Relaxed crystal structures

Hf3C2As2 (R-3m), relaxed in r2SCAN:
{"group": "R-3m", "cell": {"a": 3.33, "c": 33.296}, "sites": [["Hf", "3a", 0, 0, 0], ["Hf", "6c", 0, 0, 0.41], ["C", "6c", 0, 0, 0.2923], ["As", "6c", 0, 0, 0.138]]}

Hf12C8Sb8Te (R-3m), relaxed in r2SCAN:
{"group": "R-3m", "cell": {"a": 6.646, "c": 46.762}, "sites": [["Hf", "3a", 0, 0, 0], ["Hf", "9e", 0.5, 0, 0], ["Hf", "6c", 0, 0, 0.3881], ["Hf", "18h", 0.4999, 0.5001, 0.3877], ["C", "6c", 0, 0, 0.3042], ["C", "18h", 0.5001, 0.4999, 0.3038], ["Sb", "6c", 0, 0, 0.1061], ["Sb", "18h", 0.5021, 0.4979, 0.1059], ["Te", "3b", 0, 0, 0.5]]}

Hf12C8Sb8Te (R3m), relaxed in r2SCAN:
{"group": "R3m", "cell": {"a": 6.649, "c": 47.385}, "sites": [["Hf", "3a", 0, 0, 0], ["Hf", "9b", 0.4998, 0.5002, -0.0001], ["Hf", "3a", 0, 0, 0.3872], ["Hf", "9b", 0.498, 0.502, 0.3869], ["Hf", "3a", 0, 0, 0.6129], ["Hf", "9b", 0.4999, 0.5001, 0.6128], ["C", "3a", 0, 0, 0.3042], ["C", "9b", 0.5001, 0.4999, 0.3042], ["C", "3a", 0, 0, 0.6951], ["C", "9b", 0.4998, 0.5002, 0.6957], ["Sb", "3a", 0, 0, 0.1021], ["Sb", "9b", 0.5021, 0.4979, 0.1042], ["Sb", "3a", 0, 0, 0.8952], ["Sb", "9b", 0.5004, 0.4996, 0.8956], ["Te", "3a", 0, 0, 0.158]]}

Hf12TlC8Sb8 (R-3m), relaxed in r2SCAN:
{"group": "R-3m", "cell": {"a": 6.662, "c": 46.658}, "sites": [["Hf", "3a", 0, 0, 0], ["Hf", "9e", 0.5, 0, 0], ["Hf", "6c", 0, 0, 0.3879], ["Hf", "18h", 0.5004, 0.4996, 0.3878], ["C", "6c", 0, 0, 0.3039], ["C", "18h", 0.4998, 0.5002, 0.3039], ["Sb", "6c", 0, 0, 0.1055], ["Sb", "18h", 0.5017, 0.4983, 0.105], ["Tl", "3b", 0, 0, 0.5]]}

Hf21TlC14Sb13N (R3), relaxed in r2SCAN:
{"group": "R3", "cell": {"a": 8.784, "c": 46.553}, "sites": [["Hf", "3a", 0, 0, 0], ["Hf", "9b", 0.1438, 0.4282, 0.001], ["Hf", "9b", 0.8574, 0.5721, 0.001], ["Hf", "3a", 0, 0, 0.3893], ["Hf", "9b", 0.1458, 0.428, 0.3887], ["Hf", "9b", 0.8444, 0.5551, 0.3901], ["Hf", "3a", 0, 0, 0.6127], ["Hf", "9b", 0.1424, 0.4287, 0.6126], ["Hf", "9b", 0.8569, 0.5712, 0.6128], ["C", "3a", 0, 0, 0.3047], ["C", "9b", 0.143, 0.4286, 0.3045], ["C", "9b", 0.8574, 0.5718, 0.3046], ["C", "3a", 0, 0, 0.697], ["C", "9b", 0.1403, 0.4255, 0.6965], ["C", "9b", 0.8539, 0.5699, 0.6972], ["N", "3a", 0, 0, 0.0779], ["Sb", "9b", 0.1258, 0.4145, 0.107], ["Sb", "9b", 0.8648, 0.581, 0.1078], ["Sb", "3a", 0, 0, 0.8944], ["Sb", "9b", 0.1416, 0.4294, 0.8945], ["Sb", "9b", 0.861, 0.5751, 0.8952], ["Tl", "3a", 0, 0, 0.4982]]}

TlHf21Sb13N15 (R3), relaxed in r2SCAN:
{"group": "R3", "cell": {"a": 8.564, "c": 46.782}, "sites": [["Hf", "3a", 0, 0, 0], ["Hf", "9b", 0.146, 0.4302, 0.0006], ["Hf", "9b", 0.8574, 0.5693, 0.0002], ["Hf", "3a", 0, 0, 0.3895], ["Hf", "9b", 0.1449, 0.4296, 0.3891], ["Hf", "9b", 0.8506, 0.5646, 0.39], ["Hf", "3a", 0, 0, 0.6116], ["Hf", "9b", 0.1417, 0.4268, 0.6121], ["Hf", "9b", 0.8577, 0.5716, 0.6122], ["N", "3a", 0, 0, 0.3061], ["N", "9b", 0.1411, 0.4276, 0.3068], ["N", "9b", 0.8566, 0.5708, 0.3065], ["N", "3a", 0, 0, 0.6946], ["N", "9b", 0.1414, 0.4259, 0.6944], ["N", "9b", 0.8567, 0.5716, 0.6949], ["N", "3a", 0, 0, 0.075], ["Sb", "9b", 0.1255, 0.4139, 0.1063], ["Sb", "9b", 0.8686, 0.5826, 0.107], ["Sb", "3a", 0, 0, 0.8944], ["Sb", "9b", 0.1444, 0.4277, 0.8944], ["Sb", "9b", 0.8613, 0.573, 0.8949], ["Tl", "3a", 0, 0, 0.4978]]}

Hf21TlGeC14Sb13 (R3), relaxed in r2SCAN:
{"group": "R3", "cell": {"a": 8.784, "c": 46.387}, "sites": [["Hf", "3a", 0, 0, 0], ["Hf", "9b", 0.1431, 0.429, 0.0004], ["Hf", "9b", 0.857, 0.5711, 0.0002], ["Hf", "3a", 0, 0, 0.3891], ["Hf", "9b", 0.1429, 0.4294, 0.3886], ["Hf", "9b", 0.8554, 0.5692, 0.3882], ["Hf", "3a", 0, 0, 0.6118], ["Hf", "9b", 0.1428, 0.4287, 0.612], ["Hf", "9b", 0.8564, 0.5707, 0.612], ["C", "3a", 0, 0, 0.3041], ["C", "9b", 0.1428, 0.4286, 0.3039], ["C", "9b", 0.8574, 0.5716, 0.3039], ["C", "3a", 0, 0, 0.6965], ["C", "9b", 0.1423, 0.4279, 0.6963], ["C", "9b", 0.8571, 0.5711, 0.6968], ["Ge", "3a", 0, 0, 0.1055], ["Sb", "9b", 0.1319, 0.4121, 0.1062], ["Sb", "9b", 0.8648, 0.5808, 0.1068], ["Sb", "3a", 0, 0, 0.8935], ["Sb", "9b", 0.1426, 0.4275, 0.8937], ["Sb", "9b", 0.8619, 0.5746, 0.8944], ["Tl", "3a", 0, 0, 0.4985]]}

Hf21TlGe2C14Sb12 (R-3), relaxed in r2SCAN:
{"group": "R-3", "cell": {"a": 8.764, "c": 46.326}, "sites": [["Hf", "3a", 0, 0, 0], ["Hf", "18f", 0.1432, 0.4292, 0.0001], ["Hf", "6c", 0, 0, 0.389], ["Hf", "18f", 0.1429, 0.4292, 0.3885], ["Hf", "18f", 0.8556, 0.5694, 0.3881], ["C", "6c", 0, 0, 0.3036], ["C", "18f", 0.1429, 0.4289, 0.3034], ["C", "18f", 0.8577, 0.5722, 0.3038], ["Ge", "6c", 0, 0, 0.1055], ["Sb", "18f", 0.1331, 0.4131, 0.1064], ["Sb", "18f", 0.8639, 0.5806, 0.1069], ["Tl", "3b", 0, 0, 0.5]]}

Hf21HgGe2C14Sb12 (R-3), relaxed in r2SCAN:
{"group": "R-3", "cell": {"a": 8.748, "c": 48.783}, "sites": [["Hf", "3a", 0, 0, 0], ["Hf", "18f", 0.1433, 0.4293, 0], ["Hf", "6c", 0, 0, 0.3862], ["Hf", "18f", 0.1424, 0.4285, 0.3858], ["Hf", "18f", 0.8555, 0.5696, 0.3854], ["C", "6c", 0, 0, 0.305], ["C", "18f", 0.143, 0.429, 0.3049], ["C", "18f", 0.8576, 0.5722, 0.3053], ["Ge", "6c", 0, 0, 0.1001], ["Sb", "18f", 0.1372, 0.4165, 0.1019], ["Sb", "18f", 0.8636, 0.581, 0.1018], ["Hg", "3b", 0, 0, 0.5]]}

Hf21TlSn3GeC14Sb10 (R3), relaxed in r2SCAN:
{"group": "R3", "cell": {"a": 8.76, "c": 47.179}, "sites": [["Hf", "3a", 0, 0, 0], ["Hf", "9b", 0.1431, 0.4292, 0.0003], ["Hf", "9b", 0.8569, 0.571, 0.0003], ["Hf", "3a", 0, 0, 0.3881], ["Hf", "9b", 0.1421, 0.4275, 0.3877], ["Hf", "9b", 0.8559, 0.5697, 0.3872], ["Hf", "3a", 0, 0, 0.6128], ["Hf", "9b", 0.1426, 0.4286, 0.6129], ["Hf", "9b", 0.8571, 0.5712, 0.6129], ["C", "3a", 0, 0, 0.3043], ["C", "9b", 0.1429, 0.4287, 0.3042], ["C", "9b", 0.8574, 0.5715, 0.3042], ["C", "3a", 0, 0, 0.6963], ["C", "9b", 0.1431, 0.4282, 0.6957], ["C", "9b", 0.8564, 0.5707, 0.6961], ["Ge", "3a", 0, 0, 0.1029], ["Sn", "9b", 0.1366, 0.4091, 0.1082], ["Sb", "9b", 0.8644, 0.5824, 0.1051], ["Sb", "3a", 0, 0, 0.895], ["Sb", "9b", 0.1416, 0.4295, 0.895], ["Sb", "9b", 0.8594, 0.5744, 0.8954], ["Tl", "3a", 0, 0, 0.4953]]}

Hf35TlSn3GeC28Sb10 (R3), relaxed in r2SCAN:
{"group": "R3", "cell": {"a": 8.742, "c": 63.036}, "sites": [["Hf", "3a", 0, 0, 0], ["Hf", "9b", 0.1428, 0.4285, 0], ["Hf", "9b", 0.8573, 0.5715, 0], ["Hf", "3a", 0, 0, 0.7079], ["Hf", "9b", 0.143, 0.4286, 0.7081], ["Hf", "9b", 0.8568, 0.5707, 0.7081], ["Hf", "3a", 0, 0, 0.2919], ["Hf", "9b", 0.143, 0.4287, 0.2918], ["Hf", "9b", 0.8572, 0.5715, 0.2919], ["Hf", "3a", 0, 0, 0.4167], ["Hf", "9b", 0.144, 0.4303, 0.4157], ["Hf", "9b", 0.8581, 0.5725, 0.4161], ["Hf", "3a", 0, 0, 0.5837], ["Hf", "9b", 0.1431, 0.4289, 0.5839], ["Hf", "9b", 0.8571, 0.5713, 0.5839], ["C", "3a", 0, 0, 0.3546], ["C", "9b", 0.1426, 0.4284, 0.3545], ["C", "9b", 0.8572, 0.5713, 0.3546], ["C", "3a", 0, 0, 0.6452], ["C", "9b", 0.1429, 0.4287, 0.6452], ["C", "9b", 0.8571, 0.5714, 0.6452], ["C", "3a", 0, 0, 0.0646], ["C", "9b", 0.1442, 0.4299, 0.0645], ["C", "9b", 0.8569, 0.5718, 0.0641], ["C", "3a", 0, 0, 0.9356], ["C", "9b", 0.1428, 0.4286, 0.9355], ["C", "9b", 0.8571, 0.5714, 0.9355], ["Ge", "3a", 0, 0, 0.7854], ["Sn", "9b", 0.8676, 0.5999, 0.7899], ["Sb", "9b", 0.1349, 0.4219, 0.7874], ["Sb", "3a", 0, 0, 0.2123], ["Sb", "9b", 0.1399, 0.4262, 0.2126], ["Sb", "9b", 0.8576, 0.5715, 0.2123], ["Tl", "3a", 0, 0, 0.496]]}

Hf35TlSn3GeC28Sb10 (P3), relaxed in r2SCAN:
{"group": "P3", "cell": {"a": 8.753, "c": 19.701}, "sites": [["Hf", "1a", 0, 0, 0], ["Hf", "3d", 0.1429, 0.4286, 0], ["Hf", "3d", 0.8571, 0.5714, 0], ["Hf", "1c", "2/3", "1/3", 0.1325], ["Hf", "3d", 0.8096, 0.7618, 0.1325], ["Hf", "3d", 0.5241, 0.9051, 0.1324], ["Hf", "1b", "1/3", "2/3", 0.8675], ["Hf", "3d", 0.4762, 0.0954, 0.8673], ["Hf", "3d", 0.1903, 0.2381, 0.8674], ["Hf", "1b", "1/3", "2/3", 0.2633], ["Hf", "3d", 0.4758, 0.096, 0.2644], ["Hf", "3d", 0.19, 0.2372, 0.2646], ["Hf", "1c", "2/3", "1/3", 0.7346], ["Hf", "3d", 0.8098, 0.7618, 0.735], ["Hf", "3d", 0.5249, 0.9058, 0.7355], ["C", "1b", "1/3", "2/3", 0.068], ["C", "3d", 0.4762, 0.0952, 0.0681], ["C", "3d", 0.1906, 0.2382, 0.0681], ["C", "1c", "2/3", "1/3", 0.9316], ["C", "3d", 0.8096, 0.762, 0.9316], ["C", "3d", 0.5238, 0.9047, 0.9315], ["C", "1a", 0, 0, 0.2058], ["C", "3d", 0.1428, 0.4284, 0.2059], ["C", "3d", 0.8565, 0.5713, 0.2057], ["C", "1a", 0, 0, 0.7937], ["C", "3d", 0.1426, 0.4283, 0.794], ["C", "3d", 0.8566, 0.5712, 0.794], ["Sb", "1c", "2/3", "1/3", 0.3879], ["Sn", "3d", 0.53, 0.9138, 0.3875], ["Sb", "3d", 0.8041, 0.7612, 0.3867], ["Ge", "1b", "1/3", "2/3", 0.6309], ["Sb", "3d", 0.4763, 0.0913, 0.6133], ["Sb", "3d", 0.1903, 0.2415, 0.6134], ["Tl", "1b", "1/3", "2/3", 0.4973]]}
